Relaxed point defects in Sb2SeBr4 (P1)

Each is one defect in a periodic cell, named by the atoms that it adds and removes. Nearby atoms may have rearranged, and its site needn't be the most stable one. Unless it was free, the lattice is the bulk crystal's, which may come from another functional.

Sb in place of one Br atom (Br31Sb17Se8, charge +3, atomic moments summing to 0.7 μB), loosely relaxed in r2SCAN+rVV10:
56
Lattice="5.835 -6.9374 -8.3416 -7.5907 -6.9696 -8.275 -6.2038 9.013 -8.2331" pbc="T T T"
Br -6.38 -5.583 -22.878
Sb -5.068 -3.335 -20.481
Br -6.273 -5.678 -19.464
Br -7.427 -1.937 -19.258
Se -2.737 -6.859 -18.077
Se -4.018 -2.976 -18.138
Se -11.965 0.868 -17.897
Sb -4.823 -5.689 -17.026
Sb -6.114 -1.779 -16.94
Sb -3.116 -9.963 -16.49
Sb -7.012 2.088 -16.493
Sb -0.457 2.121 -16.487
Br -8.612 0.027 -16.278
Br -6.047 -7.846 -16.242
Br -1.988 0.067 -16.231
Br -7.367 -3.969 -16.132
Br -1.137 -4.268 -15.93
Br -1.494 -10.677 -14.57
Sb -3.144 -4.972 -14.579
Br -5.423 1.228 -14.621
Br -4.18 -2.65 -14.488
Br -4.621 -9.526 -12.886
Br 0.868 -5.782 -12.854
Br -8.663 2.215 -12.859
Br -7.314 -1.528 -12.771
Br -0.689 -1.455 -12.794
Br -2.003 2.173 -12.818
Br -5.855 -5.91 -12.691
Sb -0.064 -8.158 -12.206
Sb -9.528 -0.391 -12.078
Sb -2.892 -0.245 -11.968
Sb -4.373 3.572 -11.99
Sb -8.347 -4.402 -11.9
Sb -1.529 -4.195 -11.787
Br -2.464 -6.675 -11.072
Br 2.896 -3.006 -11.085
Br -3.76 -3.076 -10.88
Br -5.346 1.343 -10.902
Br -6.567 4.992 -10.94
Se 0.981 -8.061 -9.839
Se -3.069 4.064 -9.819
Se -7.07 -3.979 -9.705
Se -1.768 0.03 -9.688
Se -0.247 -3.905 -9.59
Sb -4.869 5.297 -8.445
Sb -3.569 1.021 -8.096
Sb -2.156 -2.962 -8.039
Br 2.957 -5.048 -7.853
Br -5.115 -1.039 -7.891
Br -3.673 -5.037 -7.744
Br -3.283 4.651 -6.435
Br -1.862 0.305 -6.286
Br -0.479 -3.732 -6.199
Br -3.688 -2.655 -4.507
Sb 0.762 -1.424 -3.821
Br -1.659 0.23 -2.66

Sb in place of one Br atom (Br31Sb17Se8, charge -1, atomic moments summing to 0.5 μB), relaxed in r2SCAN+rVV10:
56
Lattice="5.835 -6.9374 -8.3416 -7.5907 -6.9696 -8.275 -6.2038 9.013 -8.2331" pbc="T T T"
Sb -5.145 -3.028 -20.309
Br -7.373 -1.794 -19.25
Br -6.083 -5.863 -19.129
Se -2.668 -6.913 -18.052
Se -3.97 -2.961 -17.992
Sb -4.578 -5.904 -16.594
Sb -3.119 -9.883 -16.496
Sb -5.795 -1.883 -16.465
Br -6.026 -8.042 -16.181
Br -2.007 0.089 -16.22
Br -7.374 -3.916 -16.054
Br -0.661 -3.917 -16.083
Br -8.659 0.02 -16.117
Br -1.467 -10.629 -14.612
Br -2.804 -6.652 -14.649
Br -5.381 1.303 -14.607
Br -12.156 1.399 -14.592
Br -4.18 -2.635 -14.544
Br 0.767 -5.614 -12.929
Br -4.734 -9.493 -12.81
Br -5.988 -5.813 -12.842
Br -0.576 -1.238 -12.85
Br -8.64 2.211 -12.815
Br -1.931 2.303 -12.779
Br -7.353 -1.543 -12.742
Sb -0.38 -7.945 -12.118
Sb -1.742 -4.369 -12.11
Sb -2.811 -0.201 -12.087
Sb -9.634 -0.154 -12.016
Sb -8.389 -4.219 -11.935
Sb -4.384 3.651 -11.903
Sb -2.76 -6.795 -10.984
Br 2.859 -2.964 -10.971
Br -3.835 -2.911 -10.991
Br -5.307 1.315 -10.93
Br -6.553 5.01 -10.908
Se 0.924 -7.927 -9.878
Se -0.394 -4.001 -9.892
Se -5.877 -7.995 -9.767
Se -7.098 -3.947 -9.731
Se -1.765 0.048 -9.739
Se -3.089 4.037 -9.712
Sb -0.882 -6.938 -8.307
Sb 5.758 -6.872 -8.266
Sb -2.166 -3.007 -8.278
Sb -3.599 1.015 -8.168
Sb -4.939 5.04 -8.142
Br -3.768 -5.051 -7.964
Br -5.14 -1.049 -7.938
Br 2.931 -4.962 -7.818
Br -0.466 -3.801 -6.437
Br -1.94 0.226 -6.304
Br -3.291 4.331 -6.234
Br -3.515 -2.994 -4.576
Sb 0.616 -1.253 -3.808
Br -1.737 0.308 -2.694

Sb in place of one Se atom (Br32Sb17Se7, charge -1), relaxed in r2SCAN+rVV10:
56
Lattice="5.835 -6.9374 -8.3416 -7.5907 -6.9696 -8.275 -6.2038 9.013 -8.2331" pbc="T T T"
Sb -5.192 -3.252 -20.253
Br -6.128 -5.603 -19.27
Br -7.316 -1.979 -19.256
Se -2.57 -6.931 -18.078
Se -3.866 -2.896 -18.083
Sb -3.065 -9.915 -16.478
Sb -4.393 -5.887 -16.539
Sb -5.691 -1.862 -16.498
Sb -0.419 2.116 -16.492
Br -5.989 -7.913 -16.296
Br -8.679 0.022 -16.337
Br -2.038 0.103 -16.287
Br -7.204 -3.894 -16.02
Br -0.701 -3.928 -16.017
Br -2.778 -6.677 -14.652
Br -5.462 1.358 -14.735
Br -4.065 -2.61 -14.598
Br -12.178 1.354 -14.553
Br -1.579 -10.806 -14.524
Br 0.761 -5.801 -13.014
Br -6.02 -5.819 -12.855
Br -8.596 2.166 -12.873
Br -1.96 2.165 -12.913
Br -4.688 -9.483 -12.776
Br -7.318 -1.489 -12.828
Br -0.665 -1.469 -12.842
Sb -0.13 -8.169 -12.276
Sb -9.497 -0.218 -12.054
Sb -2.876 -0.221 -12.141
Sb -1.706 -4.296 -11.966
Sb -8.423 -4.334 -11.906
Sb -4.377 3.643 -11.892
Br -2.621 -6.692 -11.066
Br -3.901 -3.064 -11.024
Br -5.365 1.259 -11.037
Br 2.9 -2.951 -10.915
Br -6.5 5.028 -10.913
Se 0.883 -7.927 -9.918
Se -0.468 -3.899 -9.781
Se -1.827 -0.004 -9.82
Se -5.819 -7.981 -9.739
Se -7.086 -4.007 -9.735
Sb -2.804 3.908 -9.524
Sb -0.941 -6.888 -8.363
Sb -3.659 1.234 -8.383
Sb -2.461 -2.855 -8.257
Sb -4.935 5.034 -8.015
Br -5.199 -1.37 -7.944
Br -3.821 -5.029 -7.803
Br 2.893 -4.92 -7.843
Br -1.863 0.68 -6.507
Br -0.71 -3.502 -6.345
Br -3.37 4.358 -6.014
Br -3.744 -2.511 -4.549
Sb 0.682 -1.282 -3.777
Br -1.791 0.295 -2.739
